Relaxed structures: I41md TaAs(001) on Fm-3m TiN(100)

10 cells of TaAs(001) on 13 of TiN(100), with [130] along [015]; the film is strained by −0.7% and −0.7% in the plane and +0.8% along its normal. The learned potential PET-MAD placed the film on the substrate, for up to three pairs of terminations. DFT then relaxed up to 6 Å on each side of the interface, with the rest of the substrate held and the rest of the film rigid, and the same atoms of each slab alone.

The interface (40 As, 78 N, 40 Ta and 78 Ti atoms), relaxed in r2SCAN+rVV10:
236
Lattice="-8.9787 -5.9858 0 5.9858 -8.9787 0 0 0 35.84" pbc="T T F"
N -2.991 -11.972 6.601
N 0.001 -11.972 6.601
N -5.984 -8.979 6.601
N -2.992 -8.979 6.601
N 0.001 -8.979 6.601
N 2.994 -8.979 6.601
N -5.984 -5.986 6.601
N -2.991 -5.986 6.601
N 0.001 -5.986 6.601
N 2.994 -5.986 6.601
N -2.991 -2.993 6.601
N 0.001 -2.993 6.601
N 0.001 0 6.601
Ti -1.496 -13.471 6.784
Ti -4.489 -10.478 6.784
Ti -1.496 -10.478 6.784
Ti 1.497 -10.478 6.784
Ti -7.482 -7.485 6.784
Ti -4.489 -7.485 6.784
Ti -1.496 -7.485 6.784
Ti 1.496 -7.485 6.784
Ti 4.489 -7.485 6.784
Ti -4.489 -4.492 6.784
Ti -1.496 -4.492 6.784
Ti 1.496 -4.492 6.784
Ti -1.496 -1.499 6.784
N -1.497 -13.47 8.764
Ti -2.995 -11.974 8.785
Ti -0.002 -11.974 8.785
N -4.49 -10.477 8.764
N -1.497 -10.477 8.764
N 1.496 -10.477 8.764
Ti -5.988 -8.981 8.785
Ti -2.995 -8.981 8.785
Ti -0.002 -8.981 8.785
Ti 2.991 -8.981 8.785
N -7.482 -7.484 8.764
N -4.49 -7.484 8.764
N -1.497 -7.484 8.764
N 1.496 -7.484 8.764
N 4.489 -7.484 8.764
Ti -5.988 -5.988 8.785
Ti -2.995 -5.988 8.785
Ti -0.002 -5.988 8.785
Ti 2.991 -5.988 8.785
N -4.49 -4.491 8.764
N -1.497 -4.491 8.764
N 1.496 -4.491 8.764
Ti -2.995 -2.995 8.785
Ti -0.002 -2.995 8.785
N -1.497 -1.498 8.764
Ti -0.002 -0.002 8.785
Ti -1.499 -13.468 10.865
N -2.993 -11.973 10.894
N 0 -11.973 10.894
Ti -4.492 -10.475 10.865
Ti -1.499 -10.475 10.865
Ti 1.494 -10.475 10.865
N -5.986 -8.98 10.894
N -2.993 -8.98 10.894
N 0 -8.98 10.894
N 2.992 -8.98 10.894
Ti -7.485 -7.482 10.865
Ti -4.492 -7.482 10.865
Ti -1.499 -7.482 10.865
Ti 1.494 -7.482 10.865
Ti 4.487 -7.482 10.865
N -5.986 -5.987 10.894
N -2.993 -5.987 10.894
N 0 -5.987 10.894
N 2.992 -5.987 10.894
Ti -4.492 -4.49 10.865
Ti -1.499 -4.49 10.865
Ti 1.494 -4.49 10.865
N -2.993 -2.994 10.894
N 0 -2.994 10.894
Ti -1.499 -1.497 10.865
N -0.001 -0.001 10.894
N -4.491 -10.478 12.941
N -7.484 -7.481 12.941
N -1.498 -13.469 12.982
Ti -2.981 -11.973 12.988
Ti 0.002 -11.973 13.012
N -1.492 -10.477 12.997
N 1.495 -10.476 13.002
Ti -5.987 -8.98 12.964
Ti -2.98 -8.971 12.991
Ti 0.005 -8.973 13.019
Ti 2.988 -8.978 13.014
Ti 5.969 -8.978 12.987
N -4.488 -7.481 12.961
N -1.496 -7.482 12.984
N 1.492 -7.489 12.991
N 4.487 -7.482 12.982
Ti -5.976 -5.967 12.994
Ti -2.988 -5.979 12.995
Ti -0.008 -5.994 12.995
Ti 2.979 -6.006 12.995
N -4.489 -4.483 12.988
N -1.5 -4.49 12.985
N 1.492 -4.492 12.962
Ti -2.999 -2.998 13.018
Ti -0.015 -3.001 12.991
N -1.504 -1.495 12.998
Ti -4.473 -10.504 15.03
N -5.987 -8.98 15.015
Ti -7.503 -7.456 15.028
N -2.992 -14.96 15.09
Ti -1.499 -13.481 15.097
N -2.997 -11.977 15.089
N 0.013 -11.961 15.131
Ti 1.496 -10.475 15.075
N -2.979 -8.987 15.051
N 2.978 -8.99 15.135
Ti -4.497 -7.48 15.067
Ti -1.443 -7.506 15.112
Ti 4.487 -7.47 15.098
N -5.984 -5.978 15.077
N -2.991 -5.979 15.083
N -0.005 -5.992 15.086
N 2.987 -5.995 15.083
Ti -1.552 -4.466 15.112
Ti 1.501 -4.493 15.07
Ti -4.472 -4.44 15.144
N -0.017 -2.985 15.053
Ti -1.488 -10.468 15.167
N 0.008 -8.996 15.18
Ti 1.475 -7.531 15.151
N -3.003 -2.976 15.179
Ti -1.505 -1.502 15.169
N -4.512 -10.445 17.048
Ti -5.985 -8.978 17.02
N -7.459 -7.513 17.046
Ti -3.003 -11.949 17.134
Ti -3.115 -8.968 17.055
Ti -3.001 -6.099 17.092
Ti -5.968 -6.02 17.088
Ti 2.972 -5.954 17.096
Ti -0.007 -5.868 17.097
Ti 0.123 -3.002 17.057
Ti 0.01 -0.02 17.136
Ti -0.137 -12.065 17.197
Ti 3.132 -8.893 17.201
N -1.503 -13.541 17.343
Ti 0.018 -9.039 17.287
N -4.536 -7.506 17.291
N -1.429 -7.454 17.285
N 1.457 -7.439 17.296
N 4.497 -7.41 17.345
N -4.466 -4.532 17.277
N -1.572 -4.518 17.293
N 1.541 -4.465 17.293
Ti -3.009 -2.941 17.286
N -1.596 -10.428 17.353
N -1.396 -1.544 17.356
N 1.502 -10.475 17.836
Ta -2.156 -9.901 19.417
Ta -4.878 -7.646 19.413
Ta -0.181 -7.182 19.391
Ta -2.773 -4.796 19.398
Ta 1.91 -4.315 19.412
Ta -0.812 -2.058 19.419
Ta -4.387 -12.515 19.47
Ta -7.566 -5.432 19.468
Ta 0.668 -11.735 19.677
Ta 2.35 -9.206 19.69
As -4.615 -10.06 20.341
As -7.332 -7.887 20.34
As -2.533 -7.357 20.347
As -0.43 -4.607 20.349
As 2.195 -6.715 20.407
As -5.163 -5.245 20.402
As -1.888 -12.145 20.481
As 4.903 -8.794 20.483
As 0.033 -9.428 20.574
As -3.001 -2.541 20.57
Ta -1.483 -5.982 22.338
Ta -2.98 -13.463 22.42
Ta -3.587 -8.69 22.35
Ta 1.201 -8.061 22.439
Ta -6.257 -6.585 22.357
Ta 3.29 -5.376 22.359
Ta -4.169 -3.903 22.437
Ta 0.621 -3.273 22.351
Ta -0.904 -10.796 22.477
Ta 3.92 -10.147 22.476
As -0.583 -13.194 23.396
As -3.309 -11.07 23.384
As 1.509 -10.471 23.41
As -5.972 -8.973 23.36
As -1.21 -8.363 23.39
As 3.601 -7.748 23.397
As -3.868 -6.301 23.372
As 0.9 -5.661 23.373
As -1.757 -3.6 23.39
As 0.341 -0.893 23.384
Ta -1.932 -12.117 25.344
Ta -4.626 -10.022 25.344
Ta 0.163 -9.423 25.344
Ta 4.951 -8.825 25.344
Ta -7.32 -7.927 25.344
Ta -2.531 -7.328 25.344
Ta 2.258 -6.73 25.344
Ta -5.225 -5.233 25.344
Ta -0.436 -4.635 25.344
Ta -3.13 -2.54 25.344
As -4.327 -12.415 26.338
As 0.462 -11.817 26.338
As -2.232 -9.722 26.338
As 2.557 -9.123 26.338
As -4.925 -7.627 26.338
As -0.137 -7.028 26.338
As -7.619 -5.532 26.338
As -2.83 -4.933 26.338
As 1.958 -4.335 26.338
As -0.735 -2.24 26.338
Ta -0.586 -13.162 28.346
Ta -3.28 -11.067 28.346
Ta 1.509 -10.468 28.346
Ta -5.974 -8.972 28.346
Ta -1.185 -8.373 28.346
Ta 3.604 -7.775 28.346
Ta -3.878 -6.278 28.346
Ta 0.91 -5.68 28.346
Ta -1.783 -3.585 28.346
Ta 0.311 -0.891 28.346
As -2.983 -13.462 29.313
As -0.888 -10.768 29.313
As 3.901 -10.17 29.313
As -3.582 -8.673 29.313
As 1.207 -8.075 29.313
As -6.275 -6.578 29.313
As -1.487 -5.98 29.313
As 3.302 -5.381 29.313
As -4.18 -3.885 29.313
As 0.608 -3.286 29.313

The strained slab of I41md TaAs(001) alone (40 As and 40 Ta atoms), relaxed in r2SCAN+rVV10:
80
Lattice="-8.9787 -5.9858 0 5.9858 -8.9787 0 0 0 24" pbc="T T F"
As -2.988 -13.473 7.776
As -0.893 -10.781 7.774
As 3.898 -10.181 7.78
As -3.584 -8.686 7.771
As 1.203 -8.086 7.775
As -6.278 -6.59 7.774
As -1.488 -5.99 7.775
As 3.299 -5.392 7.772
As -4.182 -3.896 7.777
As 0.606 -3.295 7.777
Ta -5.978 -8.984 8.85
Ta -3.882 -6.292 8.85
Ta -0.593 -13.175 8.851
Ta -3.287 -11.078 8.854
Ta 1.501 -10.48 8.852
Ta -1.192 -8.387 8.851
Ta 3.597 -7.784 8.854
Ta 0.906 -5.69 8.85
Ta -1.788 -3.597 8.858
Ta 0.308 -0.902 8.858
Ta -2.981 -13.466 10.595
Ta -0.883 -10.771 10.596
Ta 3.901 -10.174 10.597
Ta -3.581 -8.674 10.592
Ta 1.21 -8.078 10.595
Ta -6.274 -6.581 10.595
Ta -1.485 -5.982 10.594
Ta 3.303 -5.385 10.595
Ta -4.18 -3.886 10.597
Ta 0.608 -3.289 10.597
As -0.588 -13.166 11.58
As -3.28 -11.068 11.578
As 1.509 -10.47 11.58
As -5.975 -8.976 11.578
As -1.186 -8.377 11.578
As 3.603 -7.779 11.58
As -3.879 -6.281 11.578
As 0.909 -5.684 11.579
As -1.785 -3.59 11.582
As 0.311 -0.895 11.581
Ta -1.934 -12.117 13.495
Ta -4.627 -10.022 13.495
Ta 0.162 -9.424 13.495
Ta 4.95 -8.825 13.495
Ta -7.321 -7.927 13.495
Ta -2.532 -7.329 13.495
Ta 2.256 -6.73 13.495
Ta -5.226 -5.234 13.495
Ta -0.437 -4.635 13.495
Ta -3.131 -2.54 13.495
As -4.328 -12.416 14.489
As 0.461 -11.817 14.489
As -2.233 -9.722 14.489
As 2.556 -9.124 14.489
As -4.926 -7.627 14.489
As -0.138 -7.029 14.489
As -7.62 -5.532 14.489
As -2.831 -4.934 14.489
As 1.957 -4.335 14.489
As -0.736 -2.24 14.489
Ta -0.587 -13.163 16.497
Ta -3.281 -11.067 16.497
Ta 1.508 -10.469 16.497
Ta -5.975 -8.973 16.497
Ta -1.186 -8.374 16.497
Ta 3.603 -7.775 16.497
Ta -3.879 -6.279 16.497
Ta 0.909 -5.68 16.497
Ta -1.785 -3.585 16.497
Ta 0.311 -0.892 16.497
As -2.984 -13.463 17.464
As -0.889 -10.769 17.464
As 3.9 -10.17 17.464
As -3.583 -8.674 17.464
As 1.206 -8.075 17.464
As -6.276 -6.579 17.464
As -1.488 -5.98 17.464
As 3.301 -5.382 17.464
As -4.181 -3.885 17.464
As 0.607 -3.287 17.464
